Relaxed surfaces of SbNbTi8H3Ga2 (P4/mmm)

Miller indices refer to the conventional cell with roughly a = 4.1 Å, c = 12.1 Å. A slab's termination, or an adsorbate's site, needn't be the most stable one. Unless it was free, the lattice is the bulk crystal's, which may come from another functional.

A (001) slab (2 Ga, 3 H, 1 Nb, 1 Sb and 8 Ti atoms), relaxed in PBEsol with the first 5 atoms held:
15
Lattice="4.0401 0 0 0 4.0401 0 0 0 24.8723" pbc="T T F"
Ga 0 0 11.485
Ti 2.02 2.02 11.513
Ti 2.02 0 13.493
Ti 0 2.02 13.493
H 2.02 2.02 13.493
Sb 0 0 7.416
Nb 2.02 2.02 7.549
H 2.02 2.02 9.525
Ti 2.02 0 9.552
Ti 0 2.02 9.552
Ga 0 0 15.477
Ti 2.02 2.02 15.508
Ti 2.02 0 17.351
Ti 0 2.02 17.351
H 2.02 2.02 17.482

A (100) slab (6 Ga, 9 H, 3 Nb, 3 Sb and 24 Ti atoms), relaxed in PBEsol with the first 15 atoms held:
45
Lattice="4.0401 0 0 0 12.2064 0 0 0 24.8803" pbc="T T F"
Sb 0 0 11.43
Ti 2.02 2.179 11.43
Ga 0 4.095 11.43
Ti 2.02 6.103 11.43
Ga 0 8.111 11.43
Ti 2.02 10.027 11.43
Nb 2.02 0 13.45
H 2.02 2.114 13.45
Ti 0 2.179 13.45
Ti 2.02 4.123 13.45
Ti 0 6.103 13.45
H 2.02 6.103 13.45
Ti 2.02 8.084 13.45
Ti 0 10.027 13.45
H 2.02 10.092 13.45
Sb 0 0 7.258
Ti 2.02 2.2 7.395
Ti 2.02 10.006 7.395
Ga 0 4.108 7.512
Ti 2.02 6.103 7.461
Ga 0 8.098 7.512
Nb 2.02 0 9.366
Ti 0 2.102 9.392
H 2.02 2.098 9.385
Ti 2.02 4.104 9.406
Ti 0 6.103 9.408
H 2.02 6.103 9.417
Ti 2.02 8.102 9.406
Ti 0 10.104 9.392
H 2.02 10.108 9.385
Sb 0 0 15.408
Ti 2.02 2.141 15.479
Ga 0 4.09 15.474
Ti 2.02 6.103 15.508
Ga 0 8.116 15.474
Ti 2.02 10.066 15.479
Ti 0 6.103 17.34
Nb 2.02 0 17.367
Ti 0 2.049 17.372
Ti 2.02 4.1 17.358
Ti 2.02 8.106 17.358
Ti 0 10.158 17.372
H 2.02 2.062 17.482
H 2.02 6.103 17.474
H 2.02 10.144 17.482

A (113) slab (10 Ga, 15 H, 5 Nb, 5 Sb and 40 Ti atoms), relaxed in PBEsol with the first 18 atoms held:
75
Lattice="5.7136 0 0 2.8568 14.9147 0 0 0 26.4244" pbc="T T F"
H 2.857 4.976 12.02
H 5.714 0.07 12.066
H 5.714 10.079 12.112
Ga 2.857 1.714 13.22
Ti 5.714 1.691 13.204
Ti 1.428 4.102 13.152
Ti 4.285 4.102 13.152
Nb 2.857 6.707 13.235
Sb 5.714 6.707 13.235
Ti 4.285 14.164 13.235
Ti 7.142 14.164 13.235
Ti 4.285 9.311 13.318
Ti 7.142 9.311 13.318
Ga 2.857 11.7 13.25
Ti 5.714 11.723 13.266
H 5.714 3.335 14.358
H 2.857 8.437 14.45
H 5.714 13.343 14.404
H 5.714 3.304 7.528
H 5.714 13.343 7.623
Sb 5.714 10.062 8.171
Ga 2.857 5.022 8.528
Ga 5.714 0.04 8.573
Ti 1.37 2.551 8.648
Ti 4.344 2.551 8.648
Ti 5.714 4.901 8.603
Ti 1.479 7.523 8.578
Ti 4.235 7.523 8.578
Ti 2.857 0.023 8.682
Nb 2.857 9.914 8.736
Ti 4.331 12.56 8.703
Ti 7.096 12.56 8.703
H 2.857 1.715 9.731
H 5.714 6.603 9.656
H 2.857 11.748 9.801
Nb 5.714 8.447 10.699
Ti 2.857 3.344 10.848
Ti 1.42 5.792 10.796
Ti 4.293 5.792 10.796
Ti 1.445 0.904 10.893
Ti 4.268 0.904 10.893
Ga 5.714 3.368 10.895
Ti 4.307 10.962 10.949
Ti 7.12 10.962 10.949
Ti 2.857 13.341 10.933
Ga 5.714 13.369 10.94
Sb 2.857 8.344 10.999
Ga 5.714 0.044 15.53
Ti 2.857 0.067 15.545
Ti 1.406 2.45 15.521
Ti 4.307 2.45 15.521
Sb 2.857 5.067 15.472
Ga 5.714 10.043 15.574
Ti 2.857 10.07 15.61
Ti 4.27 12.504 15.576
Ti 7.157 12.504 15.576
Ti 4.292 7.625 15.672
Ti 7.136 7.625 15.672
Nb 5.714 4.969 15.77
H 2.857 1.664 16.672
H 2.857 11.72 16.716
H 5.714 6.768 16.795
Nb 2.857 3.494 17.734
Ti 1.383 0.851 17.769
Ti 4.331 0.851 17.769
Ti 4.336 10.847 17.811
Ti 7.091 10.847 17.811
Ti 2.857 13.4 17.789
Ti 1.487 5.895 17.894
Ti 4.227 5.895 17.894
Ti 5.714 8.497 17.853
Ga 5.714 13.364 17.903
Ga 2.857 8.388 17.952
Sb 5.714 3.353 18.296
H 5.714 0.072 18.856

A (201) slab (12 Ga, 18 H, 6 Nb, 6 Sb and 48 Ti atoms), relaxed in PBEsol with the first 37 atoms held:
90
Lattice="4.0401 0 0 0 24.7448 0 0 0 28.0298" pbc="T T F"
Ti 2.02 3.078 11.704
Ga 0 15.423 11.699
Ti 0 5.032 12.027
H 2.02 5.032 12.027
Ti 2.02 17.404 12.027
Ti 2.02 6.986 12.351
Ga 0 19.385 12.355
Ti 0 8.903 12.668
H 2.02 8.967 12.679
Ti 2.02 21.276 12.668
Nb 2.02 11.053 13.024
Sb 0 23.426 13.024
Ti 2.02 0.831 13.38
H 2.02 13.139 13.369
Ti 0 13.203 13.38
Ga 0 2.721 13.692
Ti 2.02 15.121 13.697
Ti 2.02 4.702 14.02
Ti 0 17.074 14.02
H 2.02 17.074 14.02
Ga 0 6.683 14.348
Ti 2.02 19.028 14.344
Ti 2.02 8.573 14.661
Ti 0 20.946 14.661
H 2.02 21.01 14.671
Sb 0 10.723 15.017
Nb 2.02 23.096 15.017
H 2.02 0.437 15.362
Ti 0 0.501 15.372
Ti 2.02 12.873 15.372
Ti 2.02 2.418 15.69
Ga 0 14.763 15.685
Ti 0 4.372 16.013
H 2.02 4.372 16.013
Ti 2.02 16.745 16.013
Ti 2.02 6.326 16.336
Ga 0 18.726 16.341
H 2.02 1.843 7.46
Ti 0 1.85 7.586
Ti 2.02 3.728 7.909
H 2.02 5.716 8.075
Ti 0 5.684 8.204
Ti 2.02 7.657 8.5
H 2.02 9.686 8.709
Ti 0 9.68 8.816
Sb 0 24.129 8.96
Nb 2.02 11.698 9.16
Ti 2.02 1.456 9.383
H 2.02 13.75 9.387
Ti 0 13.72 9.492
Ga 0 3.397 9.758
Ti 2.02 15.737 9.852
Ti 2.02 5.393 10.024
H 2.02 17.714 10.074
Ti 0 17.698 10.197
Ga 0 7.363 10.365
Ti 2.02 19.656 10.49
Ti 2.02 9.279 10.673
Ti 0 21.691 10.721
H 2.02 21.671 10.715
Nb 2.02 23.703 11.001
Sb 0 11.376 11.093
Ti 0 1.118 11.385
H 2.02 1.083 11.374
Ti 2.02 13.496 11.376
Ti 0 8.305 16.68
H 2.02 8.308 16.688
Ti 2.02 20.717 16.662
Nb 2.02 10.378 17.053
Sb 0 22.865 17.103
Ti 2.02 0.254 17.411
H 2.02 12.447 17.374
Ti 0 12.461 17.372
Ga 0 2.126 17.586
Ti 2.02 14.426 17.676
Ti 2.02 4.064 17.963
Ti 0 16.377 17.988
H 2.02 16.38 17.988
Ga 0 6.024 18.217
Ti 2.02 18.349 18.278
Ti 2.02 7.889 18.633
Ti 0 20.327 18.599
H 2.02 20.258 18.608
Nb 2.02 22.161 19.008
Sb 0 10.029 19.129
Ti 2.02 12.213 19.35
Ga 0 14.124 19.553
Ti 2.02 16.057 19.911
Ga 0 18.029 20.167
Ti 2.02 19.754 20.512

A (001) slab (8 Ga, 12 H, 4 Nb, 4 Sb and 32 Ti atoms), relaxed in PBEsol:
60
Lattice="5.7136 0 0 0 11.4272 0 0 0 26.9864" pbc="T T F"
Sb 2.857 3.055 7.436
Sb 0 11.229 7.436
Nb 2.857 0.211 7.632
Nb 0 2.645 7.632
Ti 1.428 1.428 9.548
Ti 4.285 1.428 9.548
H 0 2.914 9.544
H 2.857 11.37 9.544
Ti 1.41 4.329 9.567
Ti 4.304 4.329 9.567
H 2.857 5.735 9.553
Ti 1.428 7.142 9.635
Ti 4.285 7.142 9.635
H 0 8.549 9.553
Ti 1.447 9.956 9.567
Ti 4.267 9.956 9.567
Ti 0 2.871 11.503
Ga 2.857 2.878 11.487
Ga 0 5.721 11.5
Ti 2.857 5.738 11.496
Ti 0 8.546 11.496
Ga 2.857 8.563 11.5
Ga 0 11.407 11.487
Ti 2.857 11.413 11.503
H 2.857 0 13.493
Ti 1.428 1.428 13.484
Ti 4.285 1.428 13.484
H 0 2.857 13.493
Ti 1.428 4.285 13.493
Ti 4.285 4.285 13.493
H 2.857 5.714 13.493
Ti 1.428 7.142 13.502
Ti 4.285 7.142 13.502
H 0 8.57 13.493
Ti 1.428 9.999 13.493
Ti 4.285 9.999 13.493
Ga 0 0.007 15.486
Ti 2.857 0.024 15.49
Ti 0 2.833 15.49
Ga 2.857 2.849 15.486
Ga 0 5.693 15.499
Ti 2.857 5.699 15.483
Ti 0 8.585 15.483
Ga 2.857 8.591 15.499
H 2.857 0.021 17.434
Ti 1.428 1.428 17.352
Ti 4.285 1.428 17.352
H 0 2.836 17.434
Ti 1.447 4.242 17.419
Ti 4.267 4.242 17.419
H 2.857 5.657 17.442
Ti 1.428 7.142 17.438
Ti 4.285 7.142 17.438
H 0 8.627 17.442
Ti 1.41 10.042 17.419
Ti 4.304 10.042 17.419
Nb 2.857 5.925 19.354
Nb 0 8.359 19.354
Sb 0 5.516 19.551
Sb 2.857 8.768 19.551
